Relaxed structures from a DFT study of CH3C adsorbed on N-terminated ε-TaN(10-11)

They can include metastable forms and reference structures, such as a clean host or a free molecule. Learned potentials proposed many of the starting structures, and made any amorphous part.

A slab (C2H3N48Ta48), relaxed in rev-vdW-DF2 with the first 56 atoms held:
101
Lattice="10.7408 0 0 0 10.4199 0 0 0 25" pbc="T T F"
N 3.712 1.023 6
N 9.083 3.628 6
N 3.712 6.233 6
N 9.083 8.838 6
Ta 5.541 0 6.553
Ta 0.17 2.605 6.553
Ta 5.541 5.21 6.553
Ta 0.17 7.815 6.553
Ta 2.224 0 6.961
N 7.594 0.559 6.961
Ta 7.594 2.605 6.961
N 2.224 3.164 6.961
Ta 2.224 5.21 6.961
N 7.594 5.769 6.961
Ta 7.594 7.815 6.961
N 2.224 8.374 6.961
Ta 9.648 0 7.369
Ta 4.277 2.605 7.369
Ta 9.648 5.21 7.369
Ta 4.277 7.815 7.369
N 0.735 1.023 7.922
N 6.106 3.628 7.922
N 0.735 6.233 7.922
N 6.106 8.838 7.922
N 5.292 1.023 8.447
N 10.662 3.628 8.447
N 5.292 6.233 8.447
N 10.662 8.838 8.447
Ta 7.12 0 9
Ta 1.75 2.605 9
Ta 7.12 5.21 9
Ta 1.75 7.815 9
Ta 3.803 0 9.408
N 9.174 0.559 9.408
Ta 9.174 2.605 9.408
N 3.803 3.164 9.408
Ta 3.803 5.21 9.408
N 9.174 5.769 9.408
Ta 9.174 7.815 9.408
N 3.803 8.374 9.408
Ta 0.486 0 9.816
Ta 5.857 2.605 9.816
Ta 0.486 5.21 9.816
Ta 5.857 7.815 9.816
N 2.315 1.023 10.369
N 7.685 3.628 10.369
N 2.315 6.233 10.369
N 7.685 8.838 10.369
N 6.872 1.023 10.894
N 1.501 3.628 10.894
N 6.872 6.233 10.894
N 1.501 8.838 10.894
Ta 8.7 0 11.447
Ta 3.33 2.605 11.447
Ta 8.7 5.21 11.447
Ta 3.33 7.815 11.447
Ta 0.016 2.6 11.848
N 0.008 0.558 11.856
N 5.38 3.149 11.863
Ta 5.395 5.191 11.857
N 0.015 5.772 11.864
Ta 0.014 7.81 11.854
N 5.378 8.362 11.869
Ta 5.388 10.405 11.862
Ta 2.063 0.018 12.251
Ta 7.434 2.6 12.265
Ta 2.07 5.213 12.275
Ta 7.43 7.807 12.275
N 3.893 1.024 12.796
N 9.272 3.63 12.796
N 3.917 6.23 12.818
N 9.277 8.837 12.806
N 3.044 8.848 13.248
N 8.413 1.005 13.332
N 3.048 3.605 13.33
N 8.417 6.209 13.343
Ta 10.352 0.015 13.942
Ta 4.967 2.585 13.936
Ta 10.355 5.253 13.938
Ta 4.936 7.8 13.964
N 1.616 0.611 14.303
Ta 1.481 2.618 14.262
N 6.997 3.165 14.323
Ta 6.874 5.179 14.261
N 6.973 8.398 14.329
Ta 6.865 10.418 14.266
N 1.664 5.82 14.359
Ta 1.611 7.858 14.394
Ta 9.096 2.642 14.592
Ta 3.73 5.185 14.611
Ta 9.117 7.855 14.609
Ta 3.636 10.359 14.644
N 5.34 0.908 15.154
N 10.738 3.594 15.162
N 5.381 6.132 15.155
N 0.015 8.804 15.173
C 3.439 8.408 15.612
C 3.635 8.13 17.091
H 4.379 7.335 17.269
H 2.692 7.828 17.581
H 3.993 9.024 17.637

A slab (C2H3N48Ta48), relaxed in rev-vdW-DF2 with the first 56 atoms held:
101
Lattice="10.7408 0 0 0 10.4199 0 0 0 25" pbc="T T F"
N 3.712 1.023 6
N 9.083 3.628 6
N 3.712 6.233 6
N 9.083 8.838 6
Ta 5.541 0 6.553
Ta 0.17 2.605 6.553
Ta 5.541 5.21 6.553
Ta 0.17 7.815 6.553
Ta 2.224 0 6.961
N 7.594 0.559 6.961
Ta 7.594 2.605 6.961
N 2.224 3.164 6.961
Ta 2.224 5.21 6.961
N 7.594 5.769 6.961
Ta 7.594 7.815 6.961
N 2.224 8.374 6.961
Ta 9.648 0 7.369
Ta 4.277 2.605 7.369
Ta 9.648 5.21 7.369
Ta 4.277 7.815 7.369
N 0.735 1.023 7.922
N 6.106 3.628 7.922
N 0.735 6.233 7.922
N 6.106 8.838 7.922
N 5.292 1.023 8.447
N 10.662 3.628 8.447
N 5.292 6.233 8.447
N 10.662 8.838 8.447
Ta 7.12 0 9
Ta 1.75 2.605 9
Ta 7.12 5.21 9
Ta 1.75 7.815 9
Ta 3.803 0 9.408
N 9.174 0.559 9.408
Ta 9.174 2.605 9.408
N 3.803 3.164 9.408
Ta 3.803 5.21 9.408
N 9.174 5.769 9.408
Ta 9.174 7.815 9.408
N 3.803 8.374 9.408
Ta 0.486 0 9.816
Ta 5.857 2.605 9.816
Ta 0.486 5.21 9.816
Ta 5.857 7.815 9.816
N 2.315 1.023 10.369
N 7.685 3.628 10.369
N 2.315 6.233 10.369
N 7.685 8.838 10.369
N 6.872 1.023 10.894
N 1.501 3.628 10.894
N 6.872 6.233 10.894
N 1.501 8.838 10.894
Ta 8.7 0 11.447
Ta 3.33 2.605 11.447
Ta 8.7 5.21 11.447
Ta 3.33 7.815 11.447
Ta 0.016 2.6 11.848
N 0.007 0.558 11.856
N 5.38 3.149 11.863
Ta 5.395 5.191 11.857
N 0.015 5.772 11.864
Ta 0.014 7.81 11.855
N 5.378 8.361 11.869
Ta 5.388 10.405 11.861
Ta 2.063 0.018 12.251
Ta 7.434 2.6 12.265
Ta 2.07 5.213 12.275
Ta 7.43 7.807 12.275
N 3.893 1.024 12.796
N 9.272 3.63 12.796
N 3.916 6.23 12.818
N 9.277 8.837 12.806
N 3.044 8.848 13.248
N 8.413 1.005 13.332
N 3.047 3.605 13.33
N 8.418 6.209 13.343
Ta 10.352 0.015 13.941
Ta 4.967 2.585 13.936
Ta 10.355 5.253 13.938
Ta 4.936 7.8 13.964
N 1.616 0.611 14.303
Ta 1.481 2.618 14.262
N 6.997 3.166 14.323
Ta 6.874 5.18 14.261
N 6.973 8.397 14.329
Ta 6.865 10.418 14.265
N 1.665 5.82 14.359
Ta 1.611 7.858 14.394
Ta 9.096 2.642 14.592
Ta 3.731 5.185 14.611
Ta 9.117 7.854 14.609
Ta 3.636 10.36 14.644
N 5.34 0.908 15.153
N 10.738 3.593 15.161
N 5.381 6.132 15.156
N 0.015 8.803 15.172
C 3.439 8.409 15.611
C 3.639 8.146 17.093
H 4.359 7.329 17.275
H 2.692 7.884 17.597
H 4.035 9.033 17.623
